Relaxed surfaces of SrLaO (C2/m)

Miller indices refer to the conventional cell with roughly a = 26.3 Å, b = 4.2 Å, c = 8.2 Å, beta = 92.7°. A slab's termination, or an adsorbate's site, needn't be the most stable one. Unless it was free, the lattice is the bulk crystal's, which may come from another functional.

A (801) slab (16 La, 16 O and 16 Sr atoms, net moment 3.5 μB), relaxed in r2SCAN+rVV10 with the first 28 atoms held:
48
Lattice="4.1572 0 0 2.0786 35.7306 0 0 0 31.0159" pbc="T T F"
Sr 2.079 6.418 12.128
O 4.157 19.566 12.293
La 4.157 17.221 12.601
La 2.079 23.786 12.685
Sr 2.079 34.671 12.977
O 2.079 21.456 13.075
O 4.157 23.381 13.756
Sr 4.157 10.166 13.853
La 4.157 21.05 14.146
La 2.079 27.615 14.23
O 2.079 25.27 14.537
Sr 2.079 2.688 14.703
Sr 2.079 14.019 15.145
O 4.157 27.167 15.31
La 4.157 24.823 15.618
La 2.079 31.388 15.702
Sr 4.157 6.541 15.994
O 2.079 29.057 16.091
O 4.157 30.982 16.773
Sr 4.157 17.767 16.87
La 4.157 28.651 17.162
La 2.079 35.216 17.246
O 2.079 32.872 17.554
Sr 2.079 10.289 17.72
Sr 2.079 21.62 18.162
O 4.157 34.769 18.327
La 4.157 32.424 18.635
La 4.157 3.259 18.719
Sr 2.079 31.302 8.191
Sr 4.157 34.809 9.32
Sr 2.079 27.535 10.165
Sr 4.157 2.737 10.915
La 2.079 19.955 11.275
O 2.079 17.695 11.731
Sr 4.157 30.989 11.808
Sr 4.157 14.113 18.912
O 4.157 0.932 19.132
O 2.079 2.87 19.831
La 4.157 7.147 20.143
La 2.079 0.51 20.178
Sr 2.079 17.614 20.488
O 4.157 4.807 20.558
O 2.079 6.753 21.25
La 2.079 4.38 21.607
La 4.157 10.976 21.698
O 4.157 8.658 22.039
O 2.079 10.518 22.614
La 2.079 8.257 23.024

A (31-2) slab (16 La, 16 O and 16 Sr atoms, net moment 3.7 μB), relaxed in r2SCAN+rVV10 with the first 18 atoms held:
48
Lattice="11.6624 0 0 -4.795 13.779 0 0 0 26.7343" pbc="T T F"
Sr 3.37 3.666 11.959
O -1.035 8.599 11.972
O 1.881 8.627 11.963
O 4.794 8.552 11.983
O 7.709 8.58 11.974
Sr 3.304 13.513 11.986
La 6.215 10.12 13.016
La 0.411 10.151 13.036
Sr 0.808 0.377 13.337
Sr 7.698 3.873 13.397
La -2.504 7.909 13.719
La 3.299 7.878 13.699
Sr 0.407 4.516 14.748
Sr 5.135 0.584 14.775
O 1.83 9.402 14.771
O 4.746 9.43 14.763
O 7.664 9.449 14.76
O -1.083 9.477 14.752
Sr 2.023 2.39 8.267
La 9.27 6.11 8.349
La 3.348 6.279 8.282
O -1.098 7.567 9.236
O 4.721 7.629 9.235
O 2.002 7.661 9.24
O 7.854 7.465 9.255
Sr 6.467 2.785 9.393
Sr 6.575 12.795 9.504
La -2.507 9.153 10.215
La 3.371 9.253 10.249
Sr -0.89 13.267 10.566
La 6.249 7.004 10.844
Sr -1.022 3.074 10.861
La 0.465 7.036 10.867
Sr 9.528 1.176 15.873
La -2.538 11.025 15.89
La 3.246 10.993 15.867
Sr 4.601 4.762 16.169
La 0.34 8.776 16.485
La 6.218 8.876 16.519
Sr 8.798 5.234 17.23
Sr 2.039 1.465 17.341
O -1.01 10.4 17.499
O 1.709 10.369 17.494
O 4.809 10.462 17.498
O 7.519 10.564 17.479
La 6.103 11.919 18.385
Sr 6.482 1.86 18.467
La 0.363 11.75 18.452

A (312) slab (24 La, 24 O and 24 Sr atoms, net moment 3.3 μB), relaxed in r2SCAN+rVV10:
72
Lattice="11.6624 0 0 4.0963 14.0026 0 0 0 31.4966" pbc="T T F"
La 6.159 4.03 8.061
La 12.004 4.081 8.08
Sr 10.6 8.135 8.316
O 1.688 2.602 8.873
O 4.795 2.586 8.883
O 7.492 2.562 8.868
O 10.634 2.619 8.874
Sr 13.57 11.323 9.007
Sr 3.501 7.355 9.323
La 0.318 0.929 9.772
La 6.129 0.887 9.785
Sr 6.453 10.782 9.807
La 9.061 3.049 10.51
La 3.231 3.078 10.518
Sr 7.645 6.906 10.929
O 7.575 1.439 11.536
O 10.505 1.427 11.534
O 4.677 1.452 11.55
O 1.746 1.462 11.554
Sr 10.397 10.537 11.649
Sr 12.049 6.387 11.866
Sr 3.319 9.933 12.64
La 7.297 13.911 12.606
La 13.119 13.888 12.571
La 6.139 2.11 13.308
La 11.925 2.116 13.298
Sr 4.547 6.052 13.443
Sr 7.331 9.647 14.218
O 7.555 0.521 14.333
O 10.472 0.542 14.34
O 1.722 0.585 14.359
O 4.647 0.584 14.352
Sr 9.069 5.451 14.629
Sr 11.85 9.042 15.37
La 4.365 13.016 15.416
La 10.16 12.994 15.384
La 3.19 1.231 16.113
La 8.984 1.209 16.081
Sr 13.161 5.183 16.127
Sr 4.28 8.774 16.868
O 8.703 13.641 17.145
O 11.628 13.64 17.138
O 5.795 13.704 17.164
O 14.54 13.683 17.157
Sr 6.019 4.578 17.279
Sr 8.803 8.173 18.053
La 7.211 12.115 18.188
La 13.086 12.109 18.199
La 0.231 0.336 18.926
La 6.053 0.314 18.891
Sr 10.03 4.292 18.857
Sr 12.963 7.838 19.631
Sr 2.952 3.687 19.848
O 8.672 12.773 19.947
O 11.604 12.763 19.942
O 5.775 12.786 19.961
O 14.506 12.798 19.963
Sr 5.705 7.319 20.567
La 10.118 11.147 20.978
La 4.288 11.176 20.987
Sr 6.897 3.443 21.689
La 7.221 13.338 21.712
La 13.032 13.296 21.724
Sr 9.848 6.869 22.174
Sr 11.441 2.902 22.489
O 8.554 11.638 22.613
O 11.661 11.623 22.624
O 14.378 11.605 22.622
O 5.857 11.663 22.628
Sr 2.75 6.09 23.18
La 13.007 10.144 23.417
La 7.19 10.195 23.436

A (100) slab (4 La, 4 O and 4 Sr atoms, net moment 1.7 μB), relaxed in r2SCAN+rVV10:
12
Lattice="4.1572 0 0 0 8.1781 0 0 0 25.4936" pbc="T T F"
Sr 0 2.819 7.877
Sr 2.079 6.904 8.126
La 0 0.76 11.564
La 0 4.875 11.579
O 2.079 0.773 12.709
O 2.079 4.862 12.741
O 0 2.817 12.753
O 0 6.907 12.785
La 2.079 2.805 13.914
La 2.079 6.92 13.929
Sr 0 0.776 17.368
Sr 2.079 4.861 17.617

A (100) slab (4 La, 4 O and 4 Sr atoms, net moment 3.3 μB), relaxed in r2SCAN+rVV10:
12
Lattice="4.1572 0 0 0 8.1781 0 0 0 25.4936" pbc="T T F"
Sr 0 2.906 7.852
Sr 2.079 6.975 8.126
La 0 0.755 11.557
La 0 4.882 11.587
O 2.079 0.773 12.697
O 0 2.813 12.741
O 2.079 4.867 12.753
O 0 6.907 12.797
La 2.079 2.798 13.907
La 2.079 6.925 13.936
Sr 0 0.705 17.368
Sr 2.079 4.774 17.642

A (51-2) slab (16 La, 16 O and 16 Sr atoms, net moment 2 μB), relaxed in r2SCAN+rVV10:
48
Lattice="11.6624 0 0 3.9036 14.8924 0 0 0 25.1976" pbc="T T F"
La 9.271 3.817 8.117
La 3.486 3.674 8.164
Sr 12.706 10.452 8.28
O 10.63 5.362 8.739
O 2.103 5.192 8.808
O 4.808 5.24 8.796
O 7.911 5.365 8.761
Sr 11.87 14.752 8.868
Sr 5.251 11.122 9.095
La 9.273 7.138 9.446
La 3.424 7.013 9.453
Sr 0.656 0.522 9.771
La 12.149 5.037 10.442
La 6.388 5.058 10.476
Sr 9.42 11.644 10.547
Sr 4.786 1.123 11.236
O 1.961 6.755 11.283
O 4.879 6.788 11.279
O 7.807 6.842 11.255
O 10.699 6.785 11.271
Sr 13.866 12.479 11.668
La 6.329 8.491 12.099
La 12.153 8.462 12.061
Sr 9.244 2.017 12.151
Sr 6.322 12.875 13.047
La 3.413 6.43 13.137
La 9.237 6.402 13.099
Sr 1.7 2.413 13.529
O 4.867 8.108 13.927
O 7.759 8.051 13.943
O 10.687 8.104 13.919
O 13.605 8.137 13.914
Sr 10.78 13.769 13.962
Sr 6.146 3.248 14.651
La 9.178 9.834 14.721
La 3.417 9.855 14.756
Sr 14.91 14.371 15.427
La 12.142 7.879 15.744
La 6.293 7.755 15.751
Sr 10.315 3.771 16.103
Sr 3.696 0.14 16.329
O 7.655 9.527 16.436
O 10.758 9.653 16.401
O 13.463 9.7 16.389
O 4.936 9.53 16.458
Sr 2.86 4.441 16.918
La 12.08 11.219 17.034
La 6.295 11.075 17.081

A (31-1) slab (12 La, 12 O and 12 Sr atoms, net moment 1.1 μB), relaxed in r2SCAN+rVV10 with the first 14 atoms held:
36
Lattice="9.1741 0 0 -3.2698 14.2184 0 0 0 25.9181" pbc="T T F"
La -0.331 9.745 11.227
La 2.468 7.253 11.255
Sr 5.227 3.618 11.724
O 4.275 8.709 11.657
Sr 0.612 3.408 11.794
O 1.51 9.029 12.527
La 6.078 7.92 12.965
La 3.349 10.468 12.953
O -1.258 9.359 13.391
Sr 2.911 0.762 14.125
Sr 7.47 0.552 14.195
O 5.152 9.68 14.261
La 0.584 8.643 14.691
La -2.215 11.135 14.663
La 4.488 5.813 8.128
O 6.178 7.209 8.307
Sr 7.325 2.227 8.53
Sr 2.691 2.075 8.615
O 3.539 7.449 9.17
La 5.192 9.008 9.512
La -1.177 6.561 9.583
O 0.509 7.875 10.146
O 6.994 8.324 10.791
Sr -2.88 13.353 10.784
Sr 1.771 13.551 10.757
Sr 3.132 5.036 15.134
O 2.433 10.064 15.127
Sr 7.656 4.838 15.161
O -0.257 10.513 15.772
La 1.43 11.827 16.335
La 4.235 9.38 16.406
O 5.888 10.94 16.748
Sr 0.831 2.095 17.303
Sr 5.372 1.943 17.389
O 3.249 11.179 17.611
La 4.939 12.575 17.79

A (11-2) slab (16 La, 16 O and 16 Sr atoms, net moment 3.8 μB), relaxed in r2SCAN+rVV10 with the first 18 atoms held:
48
Lattice="11.6624 0 0 -1.8312 13.2263 0 0 0 27.091" pbc="T T F"
Sr 1.94 11.888 11.695
O 7.758 6.939 12.095
O 1.929 6.987 12.094
O 4.845 7.016 12.091
O 10.673 6.968 12.092
Sr 10.662 2.067 12.491
Sr 6.268 11.788 13.144
La 9.179 8.254 13.435
La 3.375 8.28 13.461
La 6.263 5.919 13.63
La 0.459 5.944 13.656
Sr 3.37 2.411 13.947
Sr -1.023 12.131 14.6
O 4.794 7.182 15
O 7.709 7.211 14.997
O 10.628 7.23 14.999
O 1.881 7.259 14.996
Sr 7.698 2.31 15.396
La 0.494 5.403 7.99
La 6.28 5.068 8.193
Sr 9.623 1.887 8.559
Sr 5.092 11.829 9.045
O 4.947 6.415 9.23
O 7.639 6.397 9.208
O -0.872 6.519 9.21
O 1.828 6.544 9.214
Sr 2.262 1.846 9.649
La 6.317 7.863 10.448
Sr 9.421 11.559 10.383
La 0.456 7.929 10.501
La 9.226 5.64 10.679
La 3.371 5.666 10.718
Sr 6.471 2.175 11.23
Sr 3.167 12.023 15.861
La 6.268 8.532 16.373
La 0.413 8.559 16.412
La 3.321 6.336 16.643
La 9.182 6.269 16.59
Sr 0.218 2.64 16.708
Sr 7.376 12.352 17.442
O 7.81 7.654 17.877
O 10.51 7.679 17.881
O 1.999 7.801 17.883
O 4.691 7.783 17.861
Sr 4.546 2.369 18.046
Sr 0.016 12.312 18.532
La 3.359 9.13 18.898
La 9.145 8.795 19.101

A (001) slab (8 La, 8 O and 8 Sr atoms, net moment 2.5 μB), relaxed in r2SCAN+rVV10:
24
Lattice="4.1572 0 0 2.0786 13.1897 0 0 0 29.9904" pbc="T T F"
O 4.157 7.311 7.857
La 2.079 8.251 7.893
Sr 4.157 1.817 8.586
La 4.157 5.887 9.771
O 2.079 6.992 9.789
Sr 4.157 11.601 10.14
O 4.157 7.017 11.857
La 2.079 8.189 11.883
Sr 2.079 2.317 12.211
Sr 2.079 11.927 13.896
La 4.157 5.895 13.954
O 2.079 7.056 13.959
O 4.157 7.061 16.032
La 2.079 8.221 16.037
Sr 4.157 2.19 16.095
Sr 4.157 11.8 17.779
La 4.157 5.927 18.107
O 2.079 7.099 18.133
Sr 2.079 2.515 19.85
O 4.157 7.124 20.201
La 2.079 8.23 20.219
Sr 2.079 12.3 21.404
La 4.157 5.865 22.098
O 2.079 6.806 22.133
